Relaxed point defects in Ba3RuO6 (P21/c)

Each is one defect in a periodic cell, named by the atoms that it adds and removes. Nearby atoms may have rearranged, and its site needn't be the most stable one. Unless it was free, the lattice is the bulk crystal's, which may come from another functional.

One interstitial He atom (Ba6HeO12Ru2, net moment 4 μB), relaxed in r2SCAN with the lattice free:
21
Lattice="5.9972 -0.0462 -0.0797 -5.8278 0.6042 8.8169 11.7023 -7.7703 -18.0365" pbc="T T T"
O 13.076 -6.368 -14.26
O 10.338 -6.551 -13.887
He 10.379 -5.73 -11.436
Ba 11.917 -6.888 -9.424
O 10.39 -4.86 -8.864
O 7.645 -5.034 -8.555
O 9.134 -3.308 -7.042
Ba 5.918 -3.677 -6.819
Ba 2.91 -3.926 -4.505
O 4.678 -2.066 -4.205
O 2.761 -3.27 -1.965
Ba 6.009 -2.915 -2.033
O 4.236 -1.572 -0.507
Ru 3.043 -3.045 -0.055
O 1.556 -1.731 -0.054
Ba 3.045 0.02 2.106
O -0.157 -0.351 2.327
O 1.538 -1.3 4.165
Ru 0.092 0.012 4.16
O 0.408 0.258 6.044
Ba -2.899 -0.137 6.138

One interstitial H atom (Ba6HO12Ru2, net moment 5 μB), relaxed in r2SCAN with the lattice free:
21
Lattice="6.0968 0.0181 -0.1821 -6.0659 0.433 8.8398 12.1113 -7.3385 -17.9987" pbc="T T T"
Ba 15.121 -6.914 -15.705
O 11.712 -6.782 -15.517
O 13.666 -5.912 -13.764
O 10.997 -5.596 -13.217
O 10.144 -5.325 -9.736
Ru 9.158 -3.822 -9.218
O 7.505 -4.831 -8.983
O 9.489 -3.95 -7.263
Ba 6.032 -3.77 -6.915
Ba 9.086 -3.402 -4.754
Ba 6.033 -3.229 -2.5
O 2.541 -2.861 -2.119
O 4.66 -2.222 -0.494
Ba 6.062 -0.045 -0.165
O 2.033 -1.626 0.478
H 2.504 -2.025 1.236
O 1.05 -1.268 3.803
Ru -0.016 0.226 4.34
O -1.6 -0.93 4.478
O 0.371 -0.096 6.169
Ba -3.01 0.164 6.451

One Ru vacancy (Ba24O48Ru7, net moment 18 μB), relaxed in r2SCAN:
79
Lattice="-5.8829 6.1148 8.6453 5.8829 6.1148 -8.6453 -24.3056 0 17.1599" pbc="T T T"
O -0.004 6.12 -2.469
Ba -0.105 3.077 -2.178
Ba -2.711 5.889 -2.018
O -1.756 7.939 -0.437
Ru -3.118 3.034 -0.005
O -4.391 4.463 -0.05
Ba -0.396 11.836 0.02
O -1.804 1.631 0.186
O -1.671 4.426 0.166
O -3.893 7.996 1.248
O -1.971 10.08 1.361
O -3.321 3.005 1.945
Ba -3.081 5.644 2.221
O -5.974 5.912 2.356
Ba -5.965 9.349 2.369
Ba -2.783 8.799 3.851
O -7.666 7.337 3.994
O -4.983 1.542 4.114
O -4.599 10.963 4.083
O -7.415 4.638 4.247
Ru -6.146 6.125 4.279
O -4.974 7.644 4.351
O -7.296 10.742 4.416
Ba -9.485 3.29 4.534
O -4.645 4.921 4.57
O -11.373 5.087 5.616
Ba -6.275 2.911 6.111
O -6.306 6.329 6.22
Ba -9.083 6.539 6.312
O -8.746 9.178 6.735
O -10.163 2.2 7.18
O -8.279 4.225 7.281
Ba -12.388 5.725 8.103
Ba -11.713 0.386 8.521
O -14.018 7.685 8.5
O -10.431 7.802 8.472
Ru -15.284 3.108 8.596
Ru -9.022 3.07 8.587
O -16.777 7.851 8.688
O -16.512 4.562 8.93
O -10.378 4.317 9.023
O -14.112 3.986 9.878
O -16.109 2.085 10.06
O -15.121 9.193 10.477
Ba -14.723 11.99 10.482
Ba -14.972 6.448 10.65
Ba -12.032 9.125 10.612
Ba -9.348 6.347 10.756
O -12.171 6.17 10.984
Ba -18.193 3.519 11.219
O -17.724 6.685 11.324
O -17.068 11.479 11.56
O -17.132 7.537 12.156
Ba -15.085 3.054 12.436
Ru -12.006 6.128 12.911
O -17.099 1.509 13.148
O -13.572 7.37 13.104
O -19.623 4.312 13.237
O -20.063 7.221 13.152
Ba -21.45 9.191 13.269
O -16.641 4.881 13.622
O -19.437 0.686 14.098
O -17.231 5.554 14.593
Ba -18.44 8.856 14.671
Ba -21.374 5.612 14.778
Ba -18.385 3.006 15.146
Ba -21.738 0.229 15.251
O -21.401 2.928 15.275
O -20.316 10.245 15.762
O -22.355 8.421 15.993
O -19.744 4.361 17.037
O -19.825 7.865 16.996
Ru -21.213 3.053 17.188
O -22.475 4.512 17.228
Ba -23.934 6.648 17.587
Ba -24.254 3.18 18.998
O -25.074 7.116 20.039
O -25.279 4.574 21.184
Ru -24.119 6.105 21.473
